Relaxed structures from a DFT study of these cases:
- Pt on Si's site in CoSi2 (Fm-3m)
- interstitial Pt in CoSi2 (Fm-3m)
- Pt on Co's site in CoSi2 (Fm-3m)

They can include metastable forms and reference structures, such as a clean host or a free molecule. Learned potentials proposed many of the starting structures, and made any amorphous part.

A periodic cell (Co64PtSi128), relaxed in r2SCAN:
193
Lattice="0 10.632 10.632 10.632 0 10.632 10.632 10.632 0" pbc="T T T"
Co 7.974 7.974 0.004
Co 2.658 2.658 0.07
Si 1.213 1.213 1.213
Si 4.103 4.103 1.213
Si 6.655 6.655 1.333
Si 9.293 9.293 1.333
Co 2.658 0.07 2.658
Co 0.07 2.658 2.658
Pt 2.658 2.658 2.658
Co 5.246 2.658 2.658
Co 2.658 5.246 2.658
Si 6.651 3.988 3.988
Si 9.304 6.644 3.982
Si 3.988 6.651 3.988
Si 6.655 6.655 3.983
Si 6.644 9.304 3.982
Si 9.293 9.293 3.983
Si 11.96 9.297 3.988
Si 9.297 11.96 3.988
Si 4.103 1.213 4.103
Si 1.213 4.103 4.103
Si 4.103 4.103 4.103
Si 11.845 11.845 4.103
Co 2.658 2.658 5.246
Co 10.632 5.316 5.316
Co 7.974 7.974 5.312
Co 5.316 10.632 5.316
Co 5.365 5.365 5.365
Co 10.583 10.583 5.365
Si 9.304 3.982 6.644
Si 9.306 6.642 6.642
Si 11.966 6.644 6.644
Si 3.982 9.304 6.644
Si 6.642 9.306 6.642
Si 6.644 11.966 6.644
Si 6.655 1.333 6.655
Si 3.988 3.988 6.651
Si 6.655 3.983 6.655
Si 1.333 6.655 6.655
Si 3.983 6.655 6.655
Si 6.671 6.671 6.671
Si 9.277 9.277 6.671
Si 11.965 9.293 6.655
Si 14.615 9.293 6.655
Si 9.293 11.965 6.655
Si 11.96 11.96 6.651
Si 14.62 11.96 6.651
Si 9.293 14.615 6.655
Si 11.96 14.62 6.651
Co 7.974 0.004 7.974
Co 7.974 5.312 7.974
Co 0.004 7.974 7.974
Co 5.312 7.974 7.974
Co 10.636 7.974 7.974
Co 15.944 7.974 7.974
Co 7.974 10.636 7.974
Co 13.29 10.641 7.969
Co 10.641 13.29 7.969
Co 15.939 13.29 7.969
Co 7.974 15.944 7.974
Co 13.29 15.939 7.969
Si 9.293 1.333 9.293
Si 6.644 3.982 9.304
Si 9.293 3.983 9.293
Si 11.96 3.988 9.297
Si 3.982 6.644 9.304
Si 6.642 6.642 9.306
Si 9.277 6.671 9.277
Si 11.965 6.655 9.293
Si 14.615 6.655 9.293
Si 1.333 9.293 9.293
Si 3.983 9.293 9.293
Si 6.671 9.277 9.277
Si 9.306 9.306 9.306
Si 11.966 9.304 9.304
Si 14.614 9.304 9.304
Si 17.274 9.306 9.306
Si 3.988 11.96 9.297
Si 6.655 11.965 9.293
Si 9.304 11.966 9.304
Si 11.961 11.961 9.31
Si 14.619 11.961 9.31
Si 17.276 11.966 9.304
Si 6.655 14.615 9.293
Si 9.304 14.614 9.304
Si 11.961 14.619 9.31
Si 14.619 14.619 9.31
Si 9.306 17.274 9.306
Si 11.966 17.276 9.304
Co 5.316 5.316 10.632
Co 10.583 5.365 10.583
Co 7.974 7.974 10.636
Co 13.29 7.969 10.641
Co 5.365 10.583 10.583
Co 10.632 10.632 10.632
Co 15.948 10.632 10.632
Co 7.969 13.29 10.641
Co 13.29 13.29 10.633
Co 18.611 13.29 10.641
Co 10.632 15.948 10.632
Co 13.29 18.611 10.641
Si 11.845 4.103 11.845
Si 4.103 11.845 11.845
Si 9.297 3.988 11.96
Si 6.644 6.644 11.966
Si 9.293 6.655 11.965
Si 11.96 6.651 11.96
Si 14.62 6.651 11.96
Si 3.988 9.297 11.96
Si 6.655 9.293 11.965
Si 9.304 9.304 11.966
Si 11.961 9.31 11.961
Si 14.619 9.31 11.961
Si 17.276 9.304 11.966
Si 6.651 11.96 11.96
Si 9.31 11.961 11.961
Si 11.96 11.96 11.96
Si 14.619 11.96 11.96
Si 17.27 11.961 11.961
Si 19.929 11.96 11.96
Si 6.651 14.62 11.96
Si 9.31 14.619 11.961
Si 11.96 14.619 11.96
Si 14.619 14.619 11.96
Si 17.27 14.619 11.961
Si 9.304 17.276 11.966
Si 11.961 17.27 11.961
Si 14.619 17.27 11.961
Si 11.96 19.929 11.96
Co 10.641 7.969 13.29
Co 15.939 7.969 13.29
Co 7.969 10.641 13.29
Co 13.29 10.633 13.29
Co 18.611 10.641 13.29
Co 10.633 13.29 13.29
Co 15.947 13.29 13.29
Co 7.969 15.939 13.29
Co 13.29 15.947 13.29
Co 18.611 15.939 13.29
Co 10.641 18.611 13.29
Co 15.939 18.611 13.29
Si 9.293 6.655 14.615
Si 11.96 6.651 14.62
Si 6.655 9.293 14.615
Si 9.304 9.304 14.614
Si 11.961 9.31 14.619
Si 14.619 9.31 14.619
Si 6.651 11.96 14.62
Si 9.31 11.961 14.619
Si 11.96 11.96 14.619
Si 14.619 11.96 14.619
Si 17.27 11.961 14.619
Si 9.31 14.619 14.619
Si 11.96 14.619 14.619
Si 14.619 14.619 14.619
Si 17.27 14.619 14.619
Si 19.929 14.62 14.62
Si 11.961 17.27 14.619
Si 14.619 17.27 14.619
Si 17.276 17.276 14.614
Si 14.62 19.929 14.62
Co 7.974 7.974 15.944
Co 13.29 7.969 15.939
Co 10.632 10.632 15.948
Co 7.969 13.29 15.939
Co 13.29 13.29 15.947
Co 18.611 13.29 15.939
Co 15.948 15.948 15.948
Co 13.29 18.611 15.939
Co 21.215 15.997 15.997
Co 15.997 21.215 15.997
Si 9.306 9.306 17.274
Si 11.966 9.304 17.276
Si 9.304 11.966 17.276
Si 11.961 11.961 17.27
Si 14.619 11.961 17.27
Si 11.961 14.619 17.27
Si 14.619 14.619 17.27
Si 17.276 14.614 17.276
Si 14.614 17.276 17.276
Si 17.274 17.274 17.274
Si 19.908 17.303 17.303
Si 17.303 19.908 17.303
Co 13.29 10.641 18.611
Co 10.641 13.29 18.611
Co 15.939 13.29 18.611
Co 13.29 15.939 18.611
Si 11.96 11.96 19.929
Si 14.62 14.62 19.929
Si 17.303 17.303 19.908
Si 19.908 19.908 19.908
Co 15.997 15.997 21.215
Co 21.215 21.215 21.215

A periodic cell (Co63PtSi128), relaxed in r2SCAN:
192
Lattice="0 10.632 10.632 10.632 0 10.632 10.632 10.632 0" pbc="T T T"
Pt 0 0 0
Co 2.675 2.675 0
Co 5.316 5.316 0
Co 7.957 7.957 0
Si 3.995 3.995 1.335
Si 6.637 6.637 1.335
Si 1.417 1.417 1.417
Si 9.215 9.215 1.417
Co 2.675 0 2.675
Co 0 2.675 2.675
Co 5.32 2.66 2.66
Co 2.66 5.32 2.66
Co 7.972 5.312 2.66
Co 5.312 7.972 2.66
Co 10.632 7.957 2.675
Co 7.957 10.632 2.675
Si 3.995 1.335 3.995
Si 1.335 3.995 3.995
Si 3.988 3.988 3.988
Si 6.644 3.988 3.988
Si 3.988 6.644 3.988
Si 6.644 6.644 3.988
Si 9.297 6.637 3.995
Si 6.637 9.297 3.995
Si 9.302 9.302 4.004
Si 11.962 9.302 4.004
Si 9.302 11.962 4.004
Si 11.962 11.962 4.004
Co 5.316 0 5.316
Co 2.66 2.66 5.32
Co 7.972 2.66 5.312
Co 0 5.316 5.316
Co 5.316 5.316 5.316
Co 10.632 5.316 5.316
Co 2.66 7.972 5.312
Co 7.972 7.972 5.32
Co 13.292 7.972 5.32
Co 5.316 10.632 5.316
Co 10.632 10.632 5.319
Co 7.972 13.292 5.32
Si 6.637 1.335 6.637
Si 3.988 3.988 6.644
Si 6.644 3.988 6.644
Si 9.297 3.995 6.637
Si 1.335 6.637 6.637
Si 3.988 6.644 6.644
Si 6.644 6.644 6.644
Si 9.304 6.646 6.646
Si 11.96 6.646 6.646
Si 3.995 9.297 6.637
Si 6.646 9.304 6.646
Si 9.302 9.302 6.649
Si 11.962 9.302 6.649
Si 14.618 9.304 6.646
Si 6.646 11.96 6.646
Si 9.302 11.962 6.649
Si 11.962 11.962 6.649
Si 14.618 11.96 6.646
Si 9.304 14.618 6.646
Si 11.96 14.618 6.646
Co 7.957 0 7.957
Co 5.312 2.66 7.972
Co 10.632 2.675 7.957
Co 2.66 5.312 7.972
Co 7.972 5.32 7.972
Co 13.292 5.32 7.972
Co 0 7.957 7.957
Co 5.32 7.972 7.972
Co 10.632 7.975 7.975
Co 15.944 7.972 7.972
Co 2.675 10.632 7.957
Co 7.975 10.632 7.975
Co 13.289 10.632 7.975
Co 5.32 13.292 7.972
Co 10.632 13.289 7.975
Co 7.972 15.944 7.972
Si 9.215 1.417 9.215
Si 1.417 9.215 9.215
Si 6.637 3.995 9.297
Si 9.302 4.004 9.302
Si 11.962 4.004 9.302
Si 3.995 6.637 9.297
Si 6.646 6.646 9.304
Si 9.302 6.649 9.302
Si 11.962 6.649 9.302
Si 14.618 6.646 9.304
Si 4.004 9.302 9.302
Si 6.649 9.302 9.302
Si 9.304 9.304 9.304
Si 11.96 9.304 9.304
Si 14.615 9.302 9.302
Si 17.26 9.302 9.302
Si 4.004 11.962 9.302
Si 6.649 11.962 9.302
Si 9.304 11.96 9.304
Si 11.96 11.96 9.304
Si 14.615 11.962 9.302
Si 17.26 11.962 9.302
Si 6.646 14.618 9.304
Si 9.302 14.615 9.302
Si 11.962 14.615 9.302
Si 14.618 14.618 9.304
Si 9.302 17.26 9.302
Si 11.962 17.26 9.302
Co 7.957 2.675 10.632
Co 5.316 5.316 10.632
Co 10.632 5.319 10.632
Co 2.675 7.957 10.632
Co 7.975 7.975 10.632
Co 13.289 7.975 10.632
Co 5.319 10.632 10.632
Co 10.632 10.632 10.632
Co 15.945 10.632 10.632
Co 7.975 13.289 10.632
Co 13.289 13.289 10.632
Co 10.632 15.945 10.632
Si 9.302 4.004 11.962
Si 11.962 4.004 11.962
Si 6.646 6.646 11.96
Si 9.302 6.649 11.962
Si 11.962 6.649 11.962
Si 14.618 6.646 11.96
Si 4.004 9.302 11.962
Si 6.649 9.302 11.962
Si 9.304 9.304 11.96
Si 11.96 9.304 11.96
Si 14.615 9.302 11.962
Si 17.26 9.302 11.962
Si 4.004 11.962 11.962
Si 6.649 11.962 11.962
Si 9.304 11.96 11.96
Si 11.96 11.96 11.96
Si 14.615 11.962 11.962
Si 17.26 11.962 11.962
Si 19.847 12.049 12.049
Si 6.646 14.618 11.96
Si 9.302 14.615 11.962
Si 11.962 14.615 11.962
Si 14.618 14.618 11.96
Si 17.269 14.627 11.967
Si 9.302 17.26 11.962
Si 11.962 17.26 11.962
Si 14.627 17.269 11.967
Si 12.049 19.847 12.049
Co 7.972 5.32 13.292
Co 5.32 7.972 13.292
Co 10.632 7.975 13.289
Co 7.975 10.632 13.289
Co 13.289 10.632 13.289
Co 10.632 13.289 13.289
Co 15.944 13.292 13.292
Co 13.292 15.944 13.292
Si 9.304 6.646 14.618
Si 11.96 6.646 14.618
Si 6.646 9.304 14.618
Si 9.302 9.302 14.615
Si 11.962 9.302 14.615
Si 14.618 9.304 14.618
Si 6.646 11.96 14.618
Si 9.302 11.962 14.615
Si 11.962 11.962 14.615
Si 14.618 11.96 14.618
Si 17.269 11.967 14.627
Si 9.304 14.618 14.618
Si 11.96 14.618 14.618
Si 14.62 14.62 14.62
Si 17.276 14.62 14.62
Si 19.929 14.627 14.627
Si 11.967 17.269 14.627
Si 14.62 17.276 14.62
Si 17.276 17.276 14.62
Si 14.627 19.929 14.627
Co 7.972 7.972 15.944
Co 10.632 10.632 15.945
Co 13.292 13.292 15.944
Co 15.948 15.948 15.948
Si 9.302 9.302 17.26
Si 11.962 9.302 17.26
Si 9.302 11.962 17.26
Si 11.962 11.962 17.26
Si 14.627 11.967 17.269
Si 11.967 14.627 17.269
Si 14.62 14.62 17.276
Si 17.276 14.62 17.276
Si 14.62 17.276 17.276
Si 17.276 17.276 17.276
Si 19.929 17.269 17.269
Si 17.269 19.929 17.269
Si 12.049 12.049 19.847
Si 19.847 19.847 19.847
Si 14.627 14.627 19.929
Si 17.269 17.269 19.929

A periodic cell (Co64PtSi127), relaxed in r2SCAN:
192
Lattice="0 10.632 10.632 10.632 0 10.632 10.632 10.632 0" pbc="T T T"
Pt 1.329 1.329 1.329
Si 4.011 4.011 1.322
Si 6.645 6.645 1.33
Si 9.278 9.278 1.322
Co 5.308 2.66 2.66
Co 2.66 5.308 2.66
Co 7.974 5.316 2.658
Co 5.316 7.974 2.658
Co 10.63 7.982 2.66
Co 7.982 10.63 2.66
Si 4.011 1.322 4.011
Si 1.322 4.011 4.011
Si 3.994 3.994 3.994
Si 6.647 3.988 3.988
Si 3.988 6.647 3.988
Si 6.645 6.645 3.985
Si 9.302 6.643 3.988
Si 6.643 9.302 3.988
Si 9.296 9.296 3.994
Si 11.968 9.278 4.011
Si 9.278 11.968 4.011
Si 11.961 11.961 4.025
Co 2.66 2.66 5.308
Co 7.974 2.658 5.316
Co 5.319 5.319 5.319
Co 10.632 5.316 5.316
Co 2.658 7.974 5.316
Co 7.971 7.971 5.319
Co 5.316 10.632 5.316
Co 10.63 10.63 5.308
Si 6.645 1.33 6.645
Si 3.988 3.988 6.647
Si 6.645 3.985 6.645
Si 9.302 3.988 6.643
Si 1.33 6.645 6.645
Si 3.985 6.645 6.645
Si 6.645 6.645 6.645
Si 9.305 6.645 6.645
Si 11.96 6.645 6.645
Si 3.988 9.302 6.643
Si 6.645 9.305 6.645
Si 9.302 9.302 6.647
Si 11.961 9.301 6.648
Si 14.617 9.305 6.648
Si 6.645 11.96 6.645
Si 9.301 11.961 6.648
Si 14.621 11.961 6.648
Si 9.305 14.617 6.648
Si 11.961 14.621 6.648
Si 11.961 11.961 6.651
Co 5.316 2.658 7.974
Co 10.63 2.66 7.982
Co 2.658 5.316 7.974
Co 7.971 5.319 7.971
Co 5.319 7.971 7.971
Co 10.632 7.974 7.974
Co 15.947 7.975 7.975
Co 2.66 10.63 7.982
Co 7.974 10.632 7.974
Co 13.288 10.634 7.975
Co 10.634 13.288 7.975
Co 7.975 15.947 7.975
Si 9.278 1.322 9.278
Si 6.643 3.988 9.302
Si 9.296 3.994 9.296
Si 11.968 4.011 9.278
Si 3.988 6.643 9.302
Si 6.645 6.645 9.305
Si 9.302 6.647 9.302
Si 11.961 6.648 9.301
Si 14.617 6.648 9.305
Si 1.322 9.278 9.278
Si 3.994 9.296 9.296
Si 6.647 9.302 9.302
Si 9.302 9.302 9.302
Si 11.962 9.302 9.302
Si 14.618 9.303 9.303
Si 17.274 9.305 9.305
Si 4.011 11.968 9.278
Si 6.648 11.961 9.301
Si 9.302 11.962 9.302
Si 11.961 11.961 9.306
Si 14.62 11.96 9.302
Si 17.274 11.961 9.301
Si 6.648 14.617 9.305
Si 9.303 14.618 9.303
Si 11.96 14.62 9.302
Si 14.62 14.62 9.302
Si 9.305 17.274 9.305
Si 11.961 17.274 9.301
Co 7.982 2.66 10.63
Co 5.316 5.316 10.632
Co 10.63 5.308 10.63
Co 2.66 7.982 10.63
Co 7.974 7.974 10.632
Co 13.288 7.975 10.634
Co 5.308 10.63 10.63
Co 10.631 10.631 10.631
Co 15.947 10.634 10.634
Co 7.975 13.288 10.634
Co 13.291 13.291 10.631
Co 10.634 15.947 10.634
Si 9.278 4.011 11.968
Si 11.961 4.025 11.961
Si 6.645 6.645 11.96
Si 9.301 6.648 11.961
Si 14.621 6.648 11.961
Si 11.961 6.651 11.961
Si 4.011 9.278 11.968
Si 6.648 9.301 11.961
Si 9.302 9.302 11.962
Si 11.961 9.306 11.961
Si 14.62 9.302 11.96
Si 17.274 9.301 11.961
Si 4.025 11.961 11.961
Si 6.651 11.961 11.961
Si 9.306 11.961 11.961
Si 11.961 11.961 11.961
Si 14.616 11.961 11.961
Si 17.27 11.961 11.961
Si 19.897 11.961 11.961
Si 6.648 14.621 11.961
Si 9.302 14.62 11.96
Si 11.961 14.616 11.961
Si 14.62 14.62 11.962
Si 17.274 14.621 11.961
Si 9.301 17.274 11.961
Si 11.961 17.27 11.961
Si 14.621 17.274 11.961
Si 11.961 19.897 11.961
Co 10.634 7.975 13.288
Co 7.975 10.634 13.288
Co 13.291 10.631 13.291
Co 10.631 13.291 13.291
Co 15.947 13.288 13.288
Co 21.227 13.326 13.326
Co 13.288 15.947 13.288
Co 18.598 15.956 13.294
Co 15.956 18.598 13.294
Co 13.326 21.227 13.326
Si 9.305 6.648 14.617
Si 11.961 6.648 14.621
Si 6.648 9.305 14.617
Si 9.303 9.303 14.618
Si 11.96 9.302 14.62
Si 14.62 9.302 14.62
Si 6.648 11.961 14.621
Si 9.302 11.96 14.62
Si 11.961 11.961 14.616
Si 14.62 11.962 14.62
Si 17.274 11.961 14.621
Si 9.302 14.62 14.62
Si 11.962 14.62 14.62
Si 14.618 14.618 14.618
Si 17.274 14.617 14.617
Si 19.925 14.629 14.629
Si 11.961 17.274 14.621
Si 14.617 17.274 14.617
Si 17.277 17.277 14.626
Si 14.629 19.925 14.629
Co 7.975 7.975 15.947
Co 10.634 10.634 15.947
Co 13.288 13.288 15.947
Co 15.947 15.947 15.947
Co 18.598 13.294 15.956
Co 21.26 15.956 15.956
Co 13.294 18.598 15.956
Co 15.956 21.26 15.956
Si 9.305 9.305 17.274
Si 11.961 9.301 17.274
Si 9.301 11.961 17.274
Si 11.961 11.961 17.27
Si 14.621 11.961 17.274
Si 11.961 14.621 17.274
Si 14.617 14.617 17.274
Si 17.277 14.626 17.277
Si 14.626 17.277 17.277
Si 17.277 17.277 17.277
Si 19.928 17.277 17.277
Si 17.277 19.928 17.277
Co 15.956 13.294 18.598
Co 13.294 15.956 18.598
Co 21.26 18.598 18.598
Co 18.598 21.26 18.598
Si 11.961 11.961 19.897
Si 14.629 14.629 19.925
Si 17.277 17.277 19.928
Si 19.925 19.925 19.925
Co 13.326 13.326 21.227
Co 21.227 21.227 21.227
Co 15.956 15.956 21.26
Co 18.598 18.598 21.26
